Relaxed structures from a DFT study of one Zr atom on free-standing graphene with a six-atom hole (one ring)

They can include metastable forms and reference structures, such as a clean host or a free molecule. Learned potentials proposed many of the starting structures, and made any amorphous part.

A slab (C66Zr, net moment 1.2 μB), relaxed in r2SCAN+rVV10:
67
Lattice="14.7285 0 0 -7.3642 12.7552 0 0 0 14" pbc="T T F"
Zr 14.306 0.244 0.022
C 3.639 0.712 0.007
C 6.129 0.706 0.007
C 8.596 0.708 0.01
C 11.075 0.723 0.015
C 2.381 1.352 0.011
C 4.887 1.411 0.01
C 7.359 1.413 0.012
C 9.829 1.419 0.016
C 12.331 1.383 0.022
C -0.037 2.729 0.032
C 2.428 2.765 0.021
C 4.895 2.824 0.018
C 7.358 2.835 0.02
C 9.818 2.834 0.024
C 12.274 2.801 0.028
C -1.211 3.513 0.032
C 1.177 3.477 0.028
C 3.657 3.513 0.023
C 6.127 3.542 0.023
C 8.586 3.545 0.026
C 11.049 3.532 0.029
C -1.222 4.937 0.03
C 1.213 4.918 0.028
C 3.674 4.944 0.027
C 6.134 4.961 0.03
C 8.587 4.964 0.032
C 11.048 4.955 0.031
C 0.001 5.648 0.028
C -2.45 5.657 0.029
C 2.447 5.65 0.026
C 4.902 5.672 0.029
C 7.359 5.676 0.033
C 9.819 5.674 0.032
C -2.449 7.074 0.025
C 0.01 7.074 0.021
C 2.466 7.079 0.023
C 4.919 7.1 0.029
C 7.365 7.102 0.034
C 9.816 7.093 0.031
C -3.677 7.79 0.025
C -1.217 7.786 0.019
C 1.236 7.789 0.018
C 3.694 7.809 0.024
C 6.15 7.83 0.032
C 8.585 7.816 0.033
C -3.669 9.207 0.018
C -1.213 9.203 0.01
C 1.242 9.208 0.011
C 3.711 9.244 0.018
C 8.567 9.246 0.03
C 6.183 9.268 0.03
C -4.904 9.93 0.02
C -2.444 9.914 0.009
C 0.012 9.915 0.007
C 2.473 9.929 0.011
C 4.941 9.996 0.02
C 7.383 10.016 0.033
C -4.856 11.306 0.011
C -2.445 11.328 0.004
C 0.013 11.337 0.004
C 2.477 11.344 0.008
C 4.982 11.421 0.014
C -3.688 12.036 0.005
C -1.221 12.043 0.004
C 1.239 12.047 0.006
C 3.716 12.046 0.011

A slab (C66Zr, net moment 2 μB), relaxed in r2SCAN+rVV10:
67
Lattice="14.7285 0 0 -7.3642 12.7552 0 0 0 14" pbc="T T F"
Zr 14.396 0.502 0.033
C 3.578 0.716 0.038
C 6.088 0.703 0.041
C 8.569 0.707 0.04
C 11.068 0.73 0.036
C 2.314 1.363 0.034
C 4.836 1.406 0.038
C 7.326 1.406 0.04
C 9.813 1.416 0.038
C 12.316 1.422 0.033
C -0.08 2.768 0.029
C 2.382 2.776 0.031
C 4.849 2.818 0.035
C 7.32 2.828 0.037
C 9.787 2.831 0.036
C 12.233 2.831 0.032
C -1.258 3.545 0.03
C 1.143 3.503 0.028
C 3.615 3.51 0.031
C 6.089 3.53 0.035
C 8.549 3.535 0.036
C 11.011 3.541 0.034
C 1.177 4.933 0.027
C 3.632 4.941 0.029
C 6.094 4.946 0.032
C -1.262 4.958 0.03
C 8.55 4.95 0.034
C 11.011 4.961 0.033
C -2.492 5.669 0.032
C -0.035 5.663 0.029
C 2.413 5.656 0.028
C 4.861 5.658 0.03
C 7.323 5.654 0.032
C 9.785 5.663 0.033
C -2.486 7.082 0.033
C -0.026 7.087 0.031
C 2.43 7.082 0.029
C 4.872 7.08 0.029
C 7.327 7.078 0.031
C 9.789 7.075 0.033
C -3.711 7.784 0.035
C -1.252 7.795 0.034
C 1.201 7.798 0.031
C 3.657 7.803 0.03
C 6.107 7.792 0.03
C 8.555 7.776 0.033
C -3.701 9.203 0.037
C -1.247 9.209 0.038
C 1.209 9.216 0.035
C 3.674 9.239 0.032
C 6.116 9.225 0.032
C 8.562 9.198 0.034
C 7.347 9.84 0.033
C -4.936 9.909 0.037
C -2.483 9.918 0.039
C -0.02 9.92 0.038
C 2.445 9.934 0.035
C 4.902 9.984 0.032
C -4.886 11.282 0.039
C -2.491 11.33 0.041
C -0.02 11.343 0.041
C 2.463 11.349 0.037
C 4.974 11.403 0.034
C -3.737 12.04 0.04
C -1.257 12.045 0.042
C 1.215 12.049 0.04
C 3.715 12.049 0.036

A slab (C66Zr, net moment 1.2 μB), relaxed in r2SCAN+rVV10:
67
Lattice="14.7285 0 0 -7.3642 12.7552 0 0 0 14" pbc="T T F"
C 3.649 0.707 6.999
C 6.125 0.706 7.001
C 8.586 0.71 7.001
C 11.053 0.717 7.001
C 2.383 1.332 6.999
C 4.887 1.409 7
C 7.352 1.416 7.001
C 9.81 1.425 7.001
C 12.221 1.446 7
C -0.018 2.737 7
C 2.424 2.758 7
C 4.892 2.824 7.001
C 7.352 2.838 7.001
C 9.809 2.839 7
C 12.268 2.823 6.999
C -1.202 3.507 7
C 1.182 3.485 7
C 3.654 3.509 7.001
C 6.123 3.545 7.001
C 11.034 3.545 6.999
C 8.577 3.55 7
C -1.22 4.937 7.001
C 1.215 4.923 7.001
C 3.671 4.944 7.002
C 6.129 4.964 7.001
C 8.581 4.967 6.999
C 11.042 4.963 6.999
C -2.452 5.66 7
C 0 5.651 7.001
C 2.446 5.653 7.001
C 4.899 5.674 7.002
C 7.355 5.679 7
C 9.813 5.679 6.999
C -2.454 7.079 7
C 0.005 7.077 7.001
C 2.462 7.081 7.001
C 4.917 7.103 7.001
C 7.363 7.105 7
C 9.814 7.096 6.999
C -3.684 7.798 7
C -1.223 7.789 7.001
C 1.231 7.792 7.001
C 3.69 7.809 7.001
C 6.151 7.835 7.001
C 8.586 7.816 6.998
C -3.685 9.222 7
C -1.221 9.208 7.002
C 1.237 9.211 7.001
C 3.708 9.24 7.001
C 8.575 9.24 6.998
C 6.187 9.275 7
C -2.453 9.919 7.001
C 0.006 9.918 7.001
C 2.469 9.928 7
C -4.91 9.952 6.998
C 4.936 9.988 7.001
C 7.401 10.024 6.999
C -2.465 11.334 7
C 0.005 11.34 7.001
C 2.478 11.342 7.001
C -4.967 11.37 6.998
C 4.984 11.401 7.001
C -3.711 12.03 6.999
C -1.232 12.045 7.001
C 1.236 12.047 7.001
C 3.725 12.041 7.001
Zr -6.942 12.511 6.999
